Relaxed structures from a DFT study of these cases:
- Li on Al's site in Al3Li (Pm-3m)
- Al on Li's site in Al3Li (Pm-3m)
- Li vacancy in Al3Li (Pm-3m)
- interstitial Al in Al3Li (Pm-3m)
- Al vacancy in Al3Li (Pm-3m)
- Al on Li's site paired with interstitial Li in Al3Li (Pm-3m)

They can include metastable forms and reference structures, such as a clean host or a free molecule. Learned potentials proposed many of the starting structures, and made any amorphous part.

A periodic cell (Al82Li26), relaxed in r2SCAN:
108
Lattice="12.0029 0 0 0 12.0029 0 0 0 12.0029" pbc="T T T"
Al -0.001 -0.001 -0.001
Li 4.011 -0.001 -0.001
Li 7.991 -0.001 -0.001
Al 2.002 2.002 -0.001
Al 6.001 1.999 -0.001
Al 10 2.002 -0.001
Li -0.001 4.011 -0.001
Li 4.005 4.005 -0.001
Li 7.997 4.005 -0.001
Al 1.999 6.001 -0.001
Al 6.001 6.001 -0.001
Al 10.002 6.001 -0.001
Li -0.001 7.991 -0.001
Li 4.005 7.997 -0.001
Li 7.997 7.997 -0.001
Al 2.002 10 -0.001
Al 6.001 10.002 -0.001
Al 10 10 -0.001
Al 2.002 -0.001 2.001
Al 6.001 0 1.999
Al 10 0 2.001
Al -0.001 2.002 2.001
Al 4.003 2.004 2.003
Al 7.999 2.004 2.003
Al 2.004 4.003 2.003
Al 6.001 4.002 2.002
Al 9.998 4.003 2.003
Al -0.001 6.001 1.999
Al 4.002 6.001 2.002
Al 8 6.001 2.002
Al 2.004 8 2.003
Al 6.001 8 2.002
Al 9.998 8 2.003
Al 0 10 2.001
Al 4.003 9.998 2.003
Al 7.999 9.998 2.003
Li 0 -0.001 4.01
Li 4.005 -0.001 4.004
Li 7.997 0 4.004
Al 2.004 2.004 4.002
Al 6.001 2.003 4.002
Al 9.998 2.004 4.002
Li -0.001 4.005 4.004
Li 4.004 4.004 4.004
Li 7.998 4.004 4.004
Al 2.002 6.001 4.002
Al 6.001 6.001 4.005
Al 9.999 6.001 4.002
Li -0.001 7.997 4.004
Li 4.004 7.998 4.004
Li 7.998 7.998 4.004
Al 2.004 9.998 4.002
Al 6.001 9.999 4.002
Al 9.998 9.998 4.002
Al 1.999 -0.001 6
Al 6.001 0 6
Al 10.002 0 6
Al -0.001 1.999 6
Al 4.002 2.002 6
Al 8 2.002 6
Al 2.002 4.002 6
Al 6.001 4.005 6
Al 9.999 4.002 6
Al -0.001 6.001 6
Al 4.005 6.001 6
Al 7.997 6.001 6
Al 2.002 8 6
Al 6.001 7.997 6
Al 9.999 8 6
Al -0.001 10.002 6
Al 4.002 9.999 6
Al 8 9.999 6
Li -0.001 -0.001 7.991
Li 4.005 -0.001 7.997
Li 7.997 -0.001 7.997
Al 2.004 2.004 7.999
Al 6.001 2.002 7.999
Al 9.998 2.004 7.999
Li -0.001 4.005 7.997
Li 4.004 4.004 7.997
Li 7.998 4.004 7.997
Al 2.002 6.001 7.999
Al 6.001 6.001 7.996
Al 9.999 6.001 7.999
Li -0.001 7.997 7.997
Li 4.004 7.998 7.997
Li 7.997 7.998 7.997
Al 2.004 9.998 7.999
Al 6.001 9.999 7.999
Al 9.998 9.998 7.999
Al 2.002 -0.001 10
Al 6.001 -0.001 10.002
Al 10 -0.001 10
Al -0.001 2.002 10
Al 4.002 2.004 9.998
Al 7.999 2.004 9.998
Al 2.004 4.002 9.998
Al 6.001 4.002 9.999
Al 9.998 4.002 9.998
Al -0.001 6.001 10.002
Al 4.002 6.001 9.999
Al 8 6.001 9.999
Al 2.004 7.999 9.998
Al 6.001 8 9.999
Al 9.998 7.999 9.997
Al 0 10 10
Al 4.002 9.998 9.998
Al 7.999 9.998 9.997

A periodic cell (Al80Li28), relaxed in r2SCAN:
108
Lattice="12.0029 0 0 0 12.0029 0 0 0 12.0029" pbc="T T T"
Li 0.006 0.006 0
Li 3.994 0.006 0
Li 8.002 0.009 0
Li 2 2 -0.001
Al 5.982 2 0
Al 10.021 2 0
Li 0.006 3.994 0
Li 3.994 3.994 0
Li 8.002 3.991 0
Al 2.001 5.982 0
Al 6 6 0
Al 10.004 6 0
Li 0.009 8.002 0
Li 3.992 8.002 0
Li 8.002 8.001 0
Al 2 10.021 0
Al 6 10.003 0
Al 10.003 10.003 0
Al 2 0.001 2.029
Al 6.001 -0.001 2.002
Al 10.002 -0.001 2.002
Al 0.002 2 2.029
Al 3.999 2 2.029
Al 8.002 2 2.002
Al 2.001 3.999 2.029
Al 6.001 4.001 2.002
Al 10.003 4.001 2.002
Al 0 6.001 2.002
Al 4.001 6.001 2.002
Al 8.002 5.997 1.994
Al 2.001 8.002 2.002
Al 5.997 8.001 1.994
Al 10.006 8.001 1.994
Al -0.001 10.002 2.002
Al 4.001 10.002 2.002
Al 8.002 10.006 1.994
Li 0.001 0 4.009
Li 4 0 4.009
Li 8.002 0.007 3.998
Al 2 2 4.023
Al 5.992 2 3.996
Al 10.012 2 3.996
Li 0.001 4 4.009
Li 4 4 4.009
Li 8.002 3.993 3.998
Al 2.001 5.992 3.996
Al 5.997 5.996 3.997
Al 10.007 5.996 3.997
Li 0.007 8.002 3.997
Li 3.994 8.002 3.997
Li 8.002 8.001 3.996
Al 2 10.011 3.996
Al 5.997 10.007 3.997
Al 10.007 10.007 3.997
Al 6 0.003 6.001
Al 10.004 0.003 6.001
Al 4.007 2 6.001
Al 8.002 2 6.001
Al 11.997 2 6.001
Al 2 4.007 6.001
Al 6 3.997 6.001
Al 10.004 3.997 6.001
Al 0.004 5.999 6.001
Al 3.997 5.999 6.001
Al 8.002 5.993 6.001
Al 2.001 8.002 6.001
Al 5.993 8.001 6.001
Al 10.011 8.002 6.001
Al 0.004 10.004 6.001
Al 3.997 10.004 6.001
Al 8.002 10.01 6.001
Al 2 11.996 6.001
Li 0.001 0 7.993
Li 4 0 7.993
Li 8.002 0.007 8.005
Al 2 2 7.979
Al 5.992 2 8.006
Al 10.012 2 8.006
Li 0.001 4 7.993
Li 4 4 7.993
Li 8.002 3.993 8.005
Al 2 5.992 8.006
Al 5.997 5.996 8.005
Al 10.007 5.996 8.005
Li 0.007 8.002 8.005
Li 3.994 8.002 8.005
Li 8.002 8.002 8.007
Al 2 10.011 8.006
Al 5.997 10.007 8.005
Al 10.007 10.007 8.005
Al 2 0.001 9.973
Al 6.001 -0.001 10
Al 10.003 -0.001 10
Al 0.001 2 9.973
Al 3.999 2 9.973
Al 8.002 2 10
Al 2 3.999 9.973
Al 6.001 4.001 10
Al 10.003 4.001 10
Al 0 6.001 10
Al 4.001 6.001 10
Al 8.002 5.997 10.008
Al 2 8.002 10
Al 5.997 8.001 10.008
Al 10.006 8.002 10.008
Al -0.001 10.002 10
Al 4.001 10.002 10
Al 8.002 10.006 10.008
